Relaxed point defects in Zn3Te2Se (Cc)

Each is one defect in a periodic cell, named by the atoms that it adds and removes. Nearby atoms may have rearranged, and its site needn't be the most stable one. Unless it was free, the lattice is the bulk crystal's, which may come from another functional.

One Se vacancy (Se7Te16Zn24, charge +2), relaxed in r2SCAN+rVV10:
47
Lattice="-6.0499 6.2947 6.8519 -6.0499 -6.2947 6.8519 8.4873 6.2947 6.8502" pbc="T T T"
Zn -1.132 -0.933 3.4
Zn -1.246 3.085 3.525
Se -2.367 1.016 4.266
Te 1.235 3.123 4.371
Zn -2.093 1.416 6.591
Zn -6.057 3.298 6.928
Zn 1.203 3.269 7.008
Zn -2.292 5.212 7.001
Zn 5.043 5.234 7.019
Te 0.101 1.024 7.818
Te -3.599 3.069 7.808
Te 3.694 3.118 7.767
Se 0.03 5.279 7.77
Se 7.356 5.286 7.788
Zn 0.003 5.35 10.227
Zn -7.14 1.027 10.408
Zn 0.132 1.091 10.446
Zn -3.582 3.017 10.429
Zn 3.592 2.97 10.372
Zn -3.418 7.337 10.431
Zn 3.765 7.4 10.396
Zn -0.029 9.282 10.453
Zn -3.651 -0.927 10.981
Te -8.44 3.216 11.116
Te 2.496 5.233 11.119
Te -8.457 -1.05 11.229
Te -1.125 -1.059 11.238
Se 2.464 0.99 11.191
Te -1.133 3.204 11.224
Te -4.757 5.228 11.193
Se -1.133 7.28 11.234
Te 2.469 9.499 11.192
Se -4.841 1.093 11.281
Zn 2.445 0.913 13.635
Zn -8.155 2.746 13.576
Zn 1.99 5.232 13.59
Zn -1.218 7.249 13.709
Zn -4.825 0.954 13.773
Zn -1.245 3.249 13.837
Zn -4.623 5.239 13.786
Te -2.353 1.037 14.639
Te 1.262 3.041 14.627
Se -2.34 5.28 14.636
Te 1.267 7.411 14.647
Te -9.662 1.031 14.666
Te -5.93 3.147 14.694
Zn -2.416 5.352 17.094

One Se vacancy (Se7Te16Zn24, charge -2), relaxed in r2SCAN+rVV10:
47
Lattice="-6.0499 6.2947 6.8519 -6.0499 -6.2947 6.8519 8.4873 6.2947 6.8502" pbc="T T T"
Zn -1.269 -0.885 3.406
Zn -1.227 2.931 3.503
Te 1.322 3.349 4.2
Se -2.369 1.004 4.446
Zn -2.875 -2.781 6.887
Zn 1.182 3.264 6.852
Zn -4.952 -1.502 7.031
Zn -6.097 3.196 7.016
Zn -2.276 5.184 6.971
Zn 4.94 5.267 6.996
Te -0.083 1.088 7.743
Te 3.698 3.037 7.699
Te -3.585 3.059 7.775
Se 0.073 5.283 7.773
Se 7.289 5.25 7.769
Zn -2.851 0.423 7.99
Zn -3.582 -0.644 10.049
Zn -7.09 1.034 10.291
Zn 3.652 3.058 10.324
Zn 0.075 5.351 10.273
Zn 0.21 1.046 10.354
Zn -3.685 3.107 10.39
Zn 3.867 7.34 10.404
Zn -3.478 7.422 10.354
Zn -0.019 9.362 10.379
Te -8.389 3.147 11.104
Te -8.397 -1.09 11.181
Te -1.161 -1.02 11.238
Se 2.515 1.026 11.198
Te -1.145 3.191 11.174
Te 2.534 5.232 11.238
Te -4.805 5.323 11.221
Se -1.133 7.309 11.193
Te 2.476 9.473 11.199
Se -4.836 1.124 11.303
Zn 2.418 0.916 13.716
Zn -1.035 7.181 13.696
Zn -4.959 1.075 13.764
Zn -1.155 3.29 13.799
Zn -4.751 5.277 13.86
Te 1.492 7.114 14.538
Te -9.617 1.026 14.576
Te -2.411 1.13 14.628
Te -6.254 3.227 14.607
Te 1.353 3.153 14.585
Se -2.372 5.287 14.619
Zn -2.388 5.338 17.121

One Se vacancy (Se7Te16Zn24, charge -3, atomic moments summing to 0.5 μB), relaxed in r2SCAN+rVV10:
47
Lattice="-6.0499 6.2947 6.8519 -6.0499 -6.2947 6.8519 8.4873 6.2947 6.8502" pbc="T T T"
Zn -1.254 -0.903 3.43
Zn -1.176 2.962 3.425
Te 1.334 3.298 4.274
Se -2.327 1.05 4.361
Zn -6.046 -5.354 6.877
Zn -4.958 -1.185 6.878
Zn 1.132 3.171 6.911
Zn -6.054 3.22 7.02
Zn -2.308 5.173 6.983
Zn -2.99 -2.669 7.062
Zn 4.982 5.245 7.052
Te 3.68 3.036 7.717
Se 0.061 5.271 7.741
Te -0.171 1.025 7.758
Te -3.561 3.012 7.777
Se 7.333 5.261 7.796
Zn -3.171 0.273 7.884
Zn -3.495 -0.747 10.053
Zn 0.05 5.341 10.222
Zn -7.089 1.074 10.308
Zn 3.688 3.031 10.343
Zn 0.194 1.033 10.35
Zn -3.689 3.067 10.39
Zn -3.483 7.394 10.358
Zn 3.899 7.356 10.367
Zn 0.002 9.353 10.386
Te 2.525 5.245 11.134
Te -8.384 -1.081 11.173
Se 2.511 1.019 11.199
Te -8.388 3.163 11.192
Te -1.144 3.187 11.178
Te -4.793 5.292 11.24
Se -1.13 7.297 11.19
Te 2.502 9.469 11.2
Te -1.109 -1.045 11.308
Se -4.82 1.076 11.3
Zn -4.949 1.078 13.749
Zn -1.066 7.203 13.702
Zn -1.107 3.303 13.811
Zn -4.765 5.269 13.887
Te 1.425 3.23 14.518
Te 1.444 7.174 14.534
Te -9.599 1.04 14.578
Te -2.38 1.137 14.598
Te -6.246 3.203 14.628
Se -2.373 5.283 14.621
Zn -2.373 5.346 17.119

One Te vacancy (Se8Te15Zn24, charge +2), relaxed in r2SCAN+rVV10:
47
Lattice="-6.0499 6.2947 6.8519 -6.0499 -6.2947 6.8519 8.4873 6.2947 6.8502" pbc="T T T"
Zn -1.232 -0.976 3.361
Zn -1.734 3.007 3.391
Se -2.391 0.952 4.372
Zn -2.456 0.988 6.84
Zn -2.385 -3 6.956
Zn -5.937 -1.001 6.978
Zn -6.072 3.28 6.955
Zn -2.297 5.239 7.013
Zn 4.985 5.284 6.995
Zn 1.165 3.288 7.524
Se -3.595 -1.01 7.745
Te 3.699 3.113 7.732
Te 0.027 1.023 7.753
Te -3.596 3.124 7.803
Se 7.307 5.274 7.763
Se 0.027 5.351 7.813
Zn -3.36 -0.519 10.077
Zn -3.215 6.876 10.209
Zn 0.033 5.352 10.319
Zn 0.038 9.303 10.341
Zn 0.152 1.035 10.409
Zn -7.107 1.067 10.362
Zn -3.648 3.022 10.427
Zn 3.646 2.992 10.379
Zn 3.757 7.318 10.412
Te -1.147 -1.113 11.219
Te -8.405 -1.032 11.245
Se -4.806 0.991 11.226
Se 2.473 1.004 11.202
Te -8.417 3.174 11.197
Te -1.151 3.174 11.204
Te -4.84 5.224 11.243
Te 2.492 5.193 11.214
Se -1.12 7.326 11.235
Te 2.493 9.468 11.204
Zn 2.403 0.91 13.671
Zn -4.775 0.958 13.706
Zn -1.215 7.205 13.717
Zn -1.171 3.273 13.815
Zn -4.616 5.226 13.864
Te -9.656 1.112 14.608
Te -2.345 1.085 14.646
Te -5.973 3.11 14.603
Te 1.334 3.11 14.632
Te 1.25 7.385 14.619
Se -2.328 5.262 14.664
Zn -2.414 5.347 17.139

One Te vacancy (Se8Te15Zn24, charge -2), loosely relaxed in r2SCAN+rVV10:
47
Lattice="-6.0499 6.2947 6.8519 -6.0499 -6.2947 6.8519 8.4873 6.2947 6.8502" pbc="T T T"
Zn -1.169 2.988 3.546
Zn -1.19 -1.09 3.558
Se -2.354 0.967 4.382
Te 1.305 3.177 4.379
Zn -5.503 -5.729 6.917
Zn -2.419 0.921 6.87
Zn -3.388 5.664 6.876
Zn -6.069 3.19 7.041
Zn 1.105 3.412 7.018
Zn 5.024 5.212 6.994
Zn -5.902 -1.131 7.055
Zn -2.627 -3.409 7.586
Te 0.088 1.069 7.749
Se -0.143 5.384 7.747
Se -3.572 -1.029 7.836
Te -3.557 3.109 7.777
Te 3.664 3.114 7.798
Se 7.298 5.182 7.887
Zn -3.226 7.842 9.569
Zn 0.019 5.396 10.193
Zn -3.693 -0.898 10.302
Zn 0.073 9.339 10.344
Zn 0.199 1.028 10.385
Zn 3.68 3.005 10.435
Zn -3.67 3.108 10.408
Zn 3.804 7.337 10.435
Zn -7.168 1.071 10.481
Te -4.661 5.478 10.972
Se -1.164 7.359 11.114
Te -8.44 -1.103 11.232
Te -1.162 -1.06 11.208
Se 2.514 0.973 11.191
Se -4.804 1.081 11.248
Te -1.117 3.177 11.175
Te 2.47 5.225 11.239
Te 2.533 9.499 11.236
Te -8.473 3.086 11.536
Zn -4.612 5.306 13.62
Zn -1.234 7.255 13.613
Zn -4.866 0.948 13.761
Zn -1.029 3.192 13.8
Se -2.294 5.218 14.54
Te -2.339 1.059 14.645
Te 1.501 2.86 14.612
Te -5.946 3.206 14.561
Te 1.217 7.298 14.675
Zn -2.354 5.367 17.024

One Te vacancy (Se8Te15Zn24, charge -3, atomic moments summing to 0.5 μB), relaxed in r2SCAN+rVV10:
47
Lattice="-6.0499 6.2947 6.8519 -6.0499 -6.2947 6.8519 8.4873 6.2947 6.8502" pbc="T T T"
Zn -1.2 -1.062 3.53
Zn -1.191 3.097 3.6
Te 1.348 3.075 4.292
Se -2.348 1.003 4.371
Zn -5.583 -5.573 6.828
Zn -2.471 0.979 6.871
Zn 1.17 3.348 6.924
Zn -6.048 3.247 7.048
Zn 5.028 5.205 6.974
Zn -5.874 -1.106 7.055
Zn -3.449 5.97 7.369
Zn -2.779 -3.476 7.547
Te 0.068 1.059 7.716
Se -0.021 5.313 7.731
Se -3.55 -1.018 7.819
Te 3.69 3.086 7.76
Te -3.546 3.202 7.777
Se 7.286 5.232 7.859
Zn -3.125 7.5 9.416
Zn 0.073 5.368 10.168
Zn -3.697 -0.956 10.287
Zn 0.154 1.051 10.339
Zn 0.06 9.315 10.336
Zn 3.708 2.991 10.394
Zn -3.704 3.069 10.385
Zn 3.816 7.344 10.428
Zn -7.179 1.03 10.49
Te -4.689 5.41 11.049
Se 2.468 0.997 11.128
Se -1.12 7.311 11.125
Te -1.156 -1.063 11.189
Se -4.798 1.031 11.24
Te -1.139 3.191 11.163
Te 2.512 5.21 11.236
Te 2.52 9.499 11.23
Te -8.468 -1.044 11.405
Te -8.458 3.106 11.485
Zn -1.185 7.23 13.613
Zn -4.641 5.238 13.689
Zn -4.839 0.933 13.757
Zn -1.054 3.228 13.789
Te -2.318 1.062 14.633
Te 1.431 2.945 14.635
Te -5.99 3.153 14.567
Se -2.297 5.234 14.576
Te 1.256 7.318 14.676
Zn -2.319 5.372 17.071

One Zn vacancy (Se8Te16Zn23, charge -2), loosely relaxed in r2SCAN+rVV10:
47
Lattice="-6.0499 6.2947 6.8519 -6.0499 -6.2947 6.8519 8.4873 6.2947 6.8502" pbc="T T T"
Zn -1.253 -0.972 3.343
Zn -1.242 3.045 3.437
Te 1.262 3.17 4.34
Se -2.372 1.016 4.359
Zn -2.45 0.944 6.836
Zn -2.467 -3.113 7.028
Zn 1.201 3.279 6.951
Zn -6.126 3.365 7.039
Zn 5.088 5.244 7.028
Zn -2.303 5.343 7.026
Zn -5.983 -1.162 7.055
Se -3.595 -1.025 7.785
Te 0.037 1.068 7.769
Te -3.581 3.125 7.775
Te 3.696 3.126 7.762
Se 0.053 5.287 7.793
Se 7.361 5.404 7.779
Zn -3.614 -0.954 10.266
Zn 0.037 5.333 10.289
Zn -3.426 7.342 10.32
Zn -7.131 1.045 10.415
Zn 0.254 1.058 10.403
Zn 3.6 2.943 10.387
Zn -3.633 3.044 10.394
Zn 3.78 7.344 10.421
Zn 0.019 9.335 10.417
Te -8.433 -1.071 11.224
Te -1.146 -1.037 11.219
Se -4.784 1.014 11.213
Te -8.431 3.176 11.23
Te -1.143 3.17 11.219
Te 2.496 5.21 11.236
Te -4.802 5.251 11.204
Se -1.125 7.304 11.221
Te 2.502 9.497 11.232
Se 2.493 1.007 11.267
Zn -4.823 0.952 13.707
Zn -1.183 7.246 13.712
Zn -4.671 5.251 13.816
Zn -1.102 3.282 13.878
Te -9.772 1.058 14.614
Te -2.363 1.069 14.638
Te 1.35 2.917 14.566
Te -5.989 3.119 14.638
Se -2.349 5.277 14.624
Te 1.29 7.359 14.636
Zn -2.441 5.43 17.114

One interstitial Se atom (Se9Te16Zn24, charge -2), loosely relaxed in r2SCAN+rVV10:
49
Lattice="-6.0499 6.2947 6.8519 -6.0499 -6.2947 6.8519 8.4873 6.2947 6.8502" pbc="T T T"
Zn -1.232 -0.94 3.387
Zn -1.176 3.058 3.545
Te 1.403 2.983 4.021
Se -2.381 1.039 4.324
Zn 1.594 2.937 6.58
Zn -2.429 0.968 6.797
Zn -2.474 -3.124 7.006
Zn -5.838 -1.03 7.026
Zn -6.036 3.362 7.003
Zn 4.953 5.247 6.97
Zn -1.914 5.143 7.074
Se 0.53 4.871 7.335
Te 0.048 1.059 7.652
Te -3.531 3.153 7.743
Se -3.512 -1.013 7.77
Se 7.264 5.342 7.753
Te -6.995 1.11 7.975
Te 3.781 3.137 7.96
Se -1.474 6.491 9
Zn -3.576 7.117 9.843
Zn -3.639 -0.961 10.255
Zn 0.023 1.114 10.252
Zn -3.638 3.047 10.353
Zn 3.767 7.383 10.439
Zn 3.522 3.101 10.532
Zn -0.064 9.221 10.514
Zn -7.062 1.083 10.564
Zn -0.206 5.61 10.783
Se 2.312 1.04 11.06
Te -1.173 -1.033 11.188
Se -4.713 1.028 11.222
Te -8.454 3.232 11.217
Te -4.828 5.221 11.176
Te 2.466 9.515 11.248
Te -8.38 -1.061 11.27
Te -1.194 3.21 11.265
Te 2.389 5.324 11.284
Se -1.167 7.563 11.885
Zn 2.05 1.106 13.503
Zn -4.8 0.792 13.694
Zn -4.745 5.165 13.848
Zn -1.336 3.333 13.873
Te -10.051 1.085 14.089
Zn -0.988 7.287 14.203
Te 1.14 3.243 14.632
Te -2.357 1.083 14.684
Te -5.984 3.016 14.663
Se -2.42 5.333 14.74
Zn -2.389 5.373 17.204

One interstitial Se atom (Se9Te16Zn24, charge -1, atomic moments summing to 0.7 μB), loosely relaxed in r2SCAN+rVV10:
49
Lattice="-6.0499 6.2947 6.8519 -6.0499 -6.2947 6.8519 8.4873 6.2947 6.8502" pbc="T T T"
Zn -1.248 -0.944 3.384
Zn -1.179 3.032 3.529
Te 1.383 3.035 4.073
Se -2.376 1.03 4.324
Zn 1.406 3.03 6.64
Zn -2.433 0.982 6.795
Zn -2.432 -3.059 6.97
Zn -5.854 -1.05 7.042
Zn -6.031 3.314 6.999
Zn 4.966 5.236 6.956
Zn -2.112 5.291 7.036
Se 0.321 5.01 7.344
Te 0.037 1.049 7.671
Te -3.529 3.166 7.749
Se -3.525 -1 7.765
Se 7.274 5.296 7.751
Te 3.686 3.159 7.897
Se -1.439 6.491 9.251
Zn -3.628 7.14 9.95
Zn -3.618 -0.949 10.241
Zn 0.061 1.103 10.271
Zn -3.62 3.054 10.354
Zn 3.783 7.38 10.42
Zn -7.06 1.07 10.53
Zn 3.545 3.073 10.485
Zn 0.02 9.311 10.463
Zn -0.109 5.535 10.954
Se 2.361 1.016 11.051
Te -8.393 -1.069 11.203
Te -1.162 -1.023 11.184
Se -4.714 1.032 11.187
Te -8.452 3.21 11.188
Te -4.848 5.202 11.177
Te 2.513 9.511 11.24
Te -1.179 3.174 11.288
Te 2.455 5.301 11.292
Se -1.097 7.637 11.835
Zn 2.142 0.988 13.479
Zn -4.805 0.845 13.646
Zn -4.733 5.187 13.82
Zn -1.278 3.263 13.888
Te -9.937 1.082 14.174
Zn -1.091 7.265 14.203
Te -5.974 3.04 14.639
Te 1.217 3.149 14.61
Te -2.373 1.047 14.673
Se -2.413 5.274 14.695
Te 1.423 7.386 14.785
Zn -2.377 5.356 17.152

One interstitial Te atom (Se8Te17Zn24, charge -2), loosely relaxed in r2SCAN+rVV10:
49
Lattice="-6.0499 6.2947 6.8519 -6.0499 -6.2947 6.8519 8.4873 6.2947 6.8502" pbc="T T T"
Zn -1.24 -0.958 3.432
Zn -1.092 2.97 3.55
Te 1.493 2.786 4.021
Se -2.384 1.013 4.383
Se 0.441 5.054 6.261
Zn 1.413 2.969 6.685
Zn -2.094 5.163 6.784
Zn -2.52 0.916 6.863
Zn -2.536 -3.1 7.035
Zn -6.105 3.321 7.013
Zn 4.899 5.233 7.025
Zn -5.873 -1.063 7.182
Te -3.588 3.162 7.663
Te -0.051 1.097 7.76
Se 7.213 5.297 7.8
Se -3.559 -1.04 7.912
Te 3.619 3.173 8.014
Te -1.072 6.162 8.906
Zn -3.242 7.004 9.953
Zn -3.579 3.154 10.258
Zn -0.002 1.05 10.368
Zn -3.774 -1.01 10.473
Zn 3.759 7.365 10.53
Zn -0.111 9.199 10.52
Zn -7.021 1.07 10.555
Zn 3.546 3.017 10.602
Te -8.461 -1.098 11.031
Se 2.31 0.977 11.116
Se -4.664 1.197 11.134
Zn -0.038 5.441 11.084
Te -8.442 3.186 11.247
Te -4.82 5.247 11.179
Te -1.232 -1.083 11.265
Te 2.407 9.477 11.262
Te -1.22 3.124 11.398
Te 2.511 5.255 11.439
Se -1.158 7.467 11.887
Zn 2.119 1.006 13.562
Zn -4.868 0.953 13.689
Zn -4.81 5.258 13.82
Zn -1.4 3.256 13.991
Te -9.963 1.002 14.176
Zn -1.13 7.326 14.237
Te 1.127 3.141 14.646
Te -6.044 3.133 14.68
Se -2.498 5.313 14.701
Te -2.466 1.018 14.781
Te 1.384 7.403 14.818
Zn -2.48 5.311 17.138

One interstitial Te atom (Se8Te17Zn24, charge -1, atomic moments summing to 0.6 μB), loosely relaxed in r2SCAN+rVV10:
49
Lattice="-6.0499 6.2947 6.8519 -6.0499 -6.2947 6.8519 8.4873 6.2947 6.8502" pbc="T T T"
Zn -1.212 -0.929 3.415
Zn -1.145 3 3.582
Te 1.436 2.915 4.106
Se -2.385 1.016 4.372
Se 0.274 5.062 6.508
Zn 1.401 2.999 6.736
Zn -2.48 0.95 6.839
Zn -2.426 5.266 6.812
Zn -2.478 -3.052 6.996
Zn -6.134 3.293 7.021
Zn 4.923 5.233 7.015
Zn -5.881 -1.076 7.174
Te -3.627 3.13 7.712
Te -0.025 1.092 7.776
Se 7.233 5.3 7.793
Se -3.548 -1.013 7.858
Te 3.581 7.283 7.926
Te 3.651 3.152 7.969
Te -0.964 6.069 8.865
Zn -3.174 7.098 10.112
Zn -3.677 -0.991 10.345
Zn -3.599 3.122 10.31
Zn 0.047 1.039 10.388
Zn -7.066 1.064 10.506
Zn 3.749 7.343 10.529
Zn -0.06 9.226 10.463
Zn 3.59 3.007 10.562
Te -8.498 -1.074 11.061
Se -4.702 1.116 11.098
Zn -0.01 5.334 11.074
Se 2.357 0.989 11.153
Te -8.411 3.2 11.228
Te -4.785 5.276 11.163
Te -1.199 -1.097 11.251
Te 2.425 9.466 11.264
Te -1.23 3.075 11.422
Te 2.529 5.217 11.433
Se -1.17 7.441 11.75
Zn -4.816 0.975 13.593
Zn 2.157 1.01 13.593
Zn -4.801 5.26 13.798
Zn -1.387 3.221 14.013
Zn -1.194 7.271 14.142
Te -9.946 1.11 14.353
Te -6.013 3.117 14.64
Te 1.131 3.139 14.673
Se -2.505 5.28 14.69
Te 1.32 7.37 14.765
Zn -2.499 5.317 17.126

Zn in place of one Se atom (Se7Te16Zn25, charge -2), relaxed in r2SCAN+rVV10:
48
Lattice="-6.0499 6.2947 6.8519 -6.0499 -6.2947 6.8519 8.4873 6.2947 6.8502" pbc="T T T"
Zn -1.105 3.08 3.388
Zn -1.193 -0.964 3.511
Se -2.313 1.108 4.223
Te 1.308 3.178 4.439
Zn -4.832 -1.054 6.537
Zn -3.108 0.921 6.6
Zn -6.072 -5.349 6.915
Zn -3.051 -2.921 6.936
Zn 1.141 3.1 7.047
Zn -6.084 3.265 7.036
Zn -2.195 5.242 6.962
Zn 5.003 5.22 7.181
Te 3.719 2.981 7.746
Te -0.187 0.982 7.817
Te -3.571 3.213 7.805
Se 0.114 5.264 7.775
Se 7.342 5.278 7.89
Zn -3.165 -0.848 8.251
Zn 0.01 5.34 10.236
Zn -7.009 1.019 10.28
Zn 3.709 2.943 10.344
Zn 3.847 7.387 10.314
Zn 0.179 1.002 10.408
Zn -3.622 3.015 10.434
Zn -3.454 7.349 10.439
Zn -0.004 9.346 10.4
Zn -3.496 -0.883 10.53
Te 2.548 5.212 11.01
Te -8.361 -1.062 11.183
Se 2.512 0.982 11.235
Te -8.359 3.091 11.175
Te -1.108 3.178 11.21
Se -1.105 7.287 11.227
Te 2.505 9.466 11.224
Te -4.759 5.234 11.306
Se -4.782 1.06 11.352
Te -1.036 -1.073 11.452
Zn -1.008 7.166 13.733
Zn -4.913 1.09 13.809
Zn -1.049 3.313 13.846
Zn -4.752 5.238 13.95
Te 1.489 3.281 14.495
Te 1.528 7.166 14.513
Te -2.347 1.154 14.58
Te -9.625 0.963 14.659
Te -6.25 3.173 14.653
Se -2.345 5.272 14.653
Zn -2.359 5.329 17.136

Zn in place of one Se atom (Se7Te16Zn25, charge -4), loosely relaxed in r2SCAN+rVV10:
48
Lattice="-6.0499 6.2947 6.8519 -6.0499 -6.2947 6.8519 8.4873 6.2947 6.8502" pbc="T T T"
Zn -1.177 -0.977 3.429
Zn -1.181 3.022 3.423
Se -2.357 1.029 4.194
Te 1.257 3.178 4.42
Zn -3.139 0.531 6.542
Zn -5.998 -5.281 6.918
Zn -2.952 -2.679 6.945
Zn -6.009 3.181 7.02
Zn 1.263 3.243 7.035
Zn -2.33 5.196 7.038
Zn 5.179 5.223 7.006
Zn -4.762 -1.063 7.507
Te -3.499 3.002 7.74
Te 0.067 1.101 7.823
Te 3.76 3.145 7.791
Se 0.052 5.27 7.759
Zn -2.319 -0.83 8.367
Zn -4.197 -0.85 9.896
Zn 0.057 5.342 10.234
Zn -7.137 1.075 10.297
Zn 3.762 7.266 10.345
Zn 0.187 0.975 10.429
Zn -3.647 2.973 10.361
Zn 3.614 3.104 10.409
Zn -3.475 7.381 10.369
Zn -0.008 9.373 10.384
Te -8.398 -1.073 11.214
Se 2.526 1.016 11.24
Te -8.413 3.165 11.186
Te -1.148 3.165 11.207
Te -4.743 5.231 11.239
Se -1.147 7.308 11.207
Te 2.509 9.455 11.206
Te -1.204 -1.071 11.295
Se -4.877 1.078 11.32
Te 2.432 5.244 11.276
Zn -1.122 7.262 13.726
Zn -4.804 0.983 13.787
Zn -1.141 3.256 13.858
Zn -4.718 5.242 13.913
Te 1.36 3.241 14.536
Te 1.349 7.218 14.54
Te -2.301 1.017 14.594
Te -9.548 1.092 14.601
Te -6.038 3.078 14.62
Se -2.345 5.282 14.645
Se 1.425 11.56 14.668
Zn -2.378 5.344 17.133

Zn in place of one Se atom (Se7Te16Zn25, charge -3, atomic moments summing to 0.5 μB), loosely relaxed in r2SCAN+rVV10:
48
Lattice="-6.0499 6.2947 6.8519 -6.0499 -6.2947 6.8519 8.4873 6.2947 6.8502" pbc="T T T"
Zn -1.13 3.081 3.383
Zn -1.175 -0.97 3.481
Se -2.33 1.088 4.154
Te 1.28 3.185 4.442
Zn -2.974 0.772 6.53
Zn -4.861 -1.074 6.755
Zn -6.039 -5.313 6.93
Zn -2.927 -2.832 6.911
Zn -6.039 3.216 7.037
Zn -2.273 5.227 7.003
Zn 1.179 3.153 7.058
Zn 5.096 5.218 7.143
Te -0.087 1.034 7.845
Te -3.529 3.105 7.773
Te 3.731 3.055 7.764
Se 0.074 5.27 7.766
Se 7.418 5.265 7.863
Zn -2.956 -0.852 8.223
Zn 0.005 5.342 10.231
Zn -7.068 1.034 10.269
Zn 3.794 7.338 10.328
Zn -3.615 -0.858 10.416
Zn 0.178 0.998 10.443
Zn -3.636 2.987 10.401
Zn 3.661 3.007 10.366
Zn -3.476 7.369 10.414
Zn -0.015 9.35 10.41
Te 2.486 5.223 11.111
Te -8.388 -1.063 11.198
Te -8.383 3.117 11.151
Te -1.136 3.176 11.221
Se -1.136 7.294 11.227
Te 2.5 9.463 11.223
Se 2.516 0.999 11.251
Se -4.839 1.071 11.349
Te -4.75 5.231 11.286
Te -1.095 -1.074 11.425
Zn -1.058 7.208 13.741
Zn -4.869 1.047 13.809
Zn -1.104 3.293 13.867
Zn -4.756 5.238 13.946
Te 1.425 3.275 14.503
Te 1.452 7.176 14.518
Te -9.595 1.033 14.641
Te -2.333 1.089 14.589
Te -6.15 3.123 14.661
Se -2.358 5.281 14.653
Zn -2.38 5.338 17.135

Zn in place of one Te atom (Se8Te15Zn25, charge -2), relaxed in r2SCAN+rVV10:
48
Lattice="-6.0499 6.2947 6.8519 -6.0499 -6.2947 6.8519 8.4873 6.2947 6.8502" pbc="T T T"
Zn -1.19 -1.013 3.478
Zn -1.2 3.129 3.615
Te 1.359 3.04 4.222
Se -2.363 1.024 4.328
Zn -2.454 0.935 6.782
Zn 1.218 3.246 6.826
Zn -6.088 3.278 7.029
Zn 4.965 5.227 6.959
Zn -5.934 -1.091 7.055
Zn -2.638 -3.177 7.634
Zn -2.428 5.391 7.649
Te 0.018 1.064 7.678
Te -3.602 3.037 7.812
Te 3.68 3.099 7.772
Se 0.104 5.223 7.784
Se 7.244 5.262 7.803
Se -3.621 -0.925 7.85
Zn -2.791 7.254 9.493
Zn -3.725 -0.946 10.328
Zn 0.068 1.067 10.285
Zn 0.125 5.321 10.257
Zn 0.1 9.371 10.348
Zn -3.728 3.043 10.434
Zn 3.717 2.985 10.415
Zn 3.797 7.348 10.413
Zn -7.192 1.055 10.504
Se 2.376 1.013 11.049
Te -4.68 5.409 11.026
Te -1.182 -1.057 11.182
Te -1.176 3.201 11.185
Se -0.992 7.323 11.18
Te 2.54 9.507 11.242
Se -4.83 1.024 11.281
Te 2.544 5.203 11.256
Te -8.425 3.17 11.444
Te -8.459 -1.022 11.461
Zn 2.45 0.852 13.551
Zn -4.655 5.291 13.663
Zn -1.19 7.25 13.681
Zn -4.882 0.956 13.761
Zn -1.197 3.29 13.816
Zn -9.887 1.062 14.193
Te -2.38 1.07 14.632
Te -5.969 3.193 14.582
Se -2.364 5.297 14.614
Te 1.245 3.064 14.656
Te 1.24 7.347 14.698
Zn -2.333 5.385 17.131

Zn in place of one Te atom (Se8Te15Zn25, charge -4), loosely relaxed in r2SCAN+rVV10:
48
Lattice="-6.0499 6.2947 6.8519 -6.0499 -6.2947 6.8519 8.4873 6.2947 6.8502" pbc="T T T"
Zn -1.23 -1.017 3.369
Zn -1.232 3.004 3.507
Se -2.365 0.993 4.402
Te 1.249 3.158 4.395
Zn -5.529 -5.162 6.769
Zn -5.827 -1.08 7.044
Zn -2.695 0.887 7.014
Zn 1.166 3.256 6.986
Zn -6.019 3.399 7.011
Zn 5.003 5.223 6.976
Te 3.697 3.082 7.739
Te -3.515 3.326 7.734
Se 7.287 5.383 7.732
Se -3.536 -1.321 7.781
Te -0.042 1.059 7.755
Se 0.178 5.316 7.81
Zn -3.96 6.117 8.049
Zn -3.343 7.516 9.953
Zn -3.697 -0.974 10.204
Zn -3.738 3.122 10.335
Zn 0.055 5.4 10.265
Zn 0.047 9.326 10.335
Zn -7.143 1.1 10.387
Zn 0.143 1.067 10.354
Zn 3.763 3.02 10.362
Zn 3.835 7.379 10.418
Se 2.475 1.053 11.109
Te -8.392 -1.072 11.188
Te -1.179 -1.053 11.19
Se -4.771 1.037 11.203
Te -1.175 3.215 11.162
Te 2.531 5.228 11.217
Se -1.108 7.337 11.225
Te 2.524 9.537 11.194
Te -8.383 3.191 11.322
Te -4.791 5.341 11.256
Zn -7.963 0.231 13.693
Zn -4.793 1.047 13.745
Zn -1.097 7.251 13.679
Zn -1.172 3.327 13.794
Zn -4.743 5.194 13.864
Zn -9.366 2.183 14.43
Te -2.317 1.104 14.625
Te -6.11 3.126 14.605
Te 1.283 3.08 14.573
Se -2.348 5.325 14.595
Te 1.371 7.399 14.603
Zn -2.336 5.416 17.081

Zn in place of one Te atom (Se8Te15Zn25, charge -3, atomic moments summing to 0.5 μB), relaxed in r2SCAN+rVV10:
48
Lattice="-6.0499 6.2947 6.8519 -6.0499 -6.2947 6.8519 8.4873 6.2947 6.8502" pbc="T T T"
Zn -1.203 -1.023 3.442
Zn -1.217 3.107 3.563
Se -2.367 1.016 4.345
Te 1.316 3.049 4.261
Zn -2.5 0.957 6.82
Zn 1.191 3.246 6.846
Zn -6.049 3.296 7.031
Zn 4.946 5.201 6.97
Zn -5.889 -1.098 7.059
Zn -2.605 -3.254 7.569
Zn -2.313 5.506 7.574
Te -0.004 1.057 7.695
Se -3.585 -0.971 7.849
Te -3.56 3.123 7.8
Te 3.668 3.071 7.781
Se 0.166 5.237 7.836
Se 7.227 5.253 7.783
Zn -2.966 7.337 9.471
Zn -3.737 -0.969 10.322
Zn 0.072 1.065 10.3
Zn 0.098 5.352 10.308
Zn 3.712 2.973 10.428
Zn -3.75 3.071 10.417
Zn 3.805 7.35 10.423
Zn 0.065 9.33 10.391
Zn -7.194 1.051 10.509
Se 2.368 1.013 11.082
Te -4.72 5.4 11.07
Te -1.195 -1.062 11.192
Te -1.192 3.199 11.185
Se -1.064 7.315 11.21
Te 2.528 9.503 11.242
Se -4.82 1.025 11.273
Te 2.542 5.207 11.261
Te -8.453 -1.065 11.372
Te -8.411 3.195 11.394
Zn 2.488 0.842 13.634
Zn -4.683 5.269 13.679
Zn -1.142 7.24 13.689
Zn -4.852 0.958 13.757
Zn -1.194 3.308 13.819
Zn -9.813 1.03 14.061
Te -2.355 1.076 14.638
Te 1.255 3.064 14.619
Te -5.952 3.169 14.623
Se -2.372 5.306 14.616
Te 1.295 7.351 14.7
Zn -2.352 5.397 17.127
